Relaxed crystal structures

Ta3Ni4Pt2 (Immm), relaxed in r2SCAN:
{"group": "Immm", "cell": {"a": 3.256, "b": 8.126, "c": 9.556}, "sites": [["Ta", "2a", 0, 0, 0], ["Ta", "4i", 0, 0, 0.3264], ["Pt", "4g", 0, 0.3259, 0], ["Ni", "8l", 0, 0.3403, 0.3245]]}

Ti2Ni2Pt (I4/mmm), relaxed in r2SCAN:
{"group": "I4/mmm", "cell": {"a": 3.158, "c": 13.601}, "sites": [["Pt", "2a", 0, 0, 0], ["Ti", "4e", 0, 0, 0.3832], ["Ni", "4e", 0, 0, 0.2017]]}

W3Ni4Pt2 (Immm), relaxed in revTPSS:
{"group": "Immm", "cell": {"a": 8.002, "b": 7.904, "c": 3.709}, "sites": [["W", "2a", 0, 0, 0], ["W", "4e", 0.3267, 0, 0], ["Pt", "4g", 0, 0.3271, 0], ["Ni", "8n", 0.3308, 0.3365, 0]]}

V3Ni4Pt2 (Immm), relaxed in r2SCAN:
{"group": "Immm", "cell": {"a": 2.65, "b": 7.883, "c": 10.619}, "sites": [["V", "2a", 0, 0, 0], ["V", "4i", 0, 0, 0.3268], ["Pt", "4g", 0, 0.3249, 0], ["Ni", "8l", 0, 0.3398, 0.3259]]}

W3Ni4Pt2 (Cmcm), relaxed in r2SCAN:
{"group": "Cmcm", "cell": {"a": 7.973, "b": 13.829, "c": 4.319}, "sites": [["W", "4c", 0, 0.0637, 0.25], ["W", "4c", 0, 0.3974, 0.25], ["W", "4c", 0, 0.725, 0.25], ["Ni", "8g", 0.3364, 0.0577, 0.25], ["Pt", "8g", 0.324, 0.3891, 0.25], ["Ni", "8g", 0.3343, 0.725, 0.25]]}

W3Ni4Pt2 (P21/m), relaxed in r2SCAN:
{"group": "P2_1/m", "cell": {"a": 4.595, "b": 4.32, "c": 13.875, "beta": 120.3}, "sites": [["W", "2e", 0.4993, 0.25, 0.7311], ["W", "2e", 0.4898, 0.25, 0.0588], ["W", "2e", 0.5102, 0.25, 0.3952], ["Pt", "2e", 0.1461, 0.25, 0.1638], ["Pt", "2e", 0.8432, 0.25, 0.6149], ["Ni", "2e", 0.1802, 0.25, 0.8384], ["Ni", "2e", 0.1573, 0.25, 0.5], ["Ni", "2e", 0.8325, 0.25, 0.2792], ["Ni", "2e", 0.8312, 0.25, 0.9461]]}
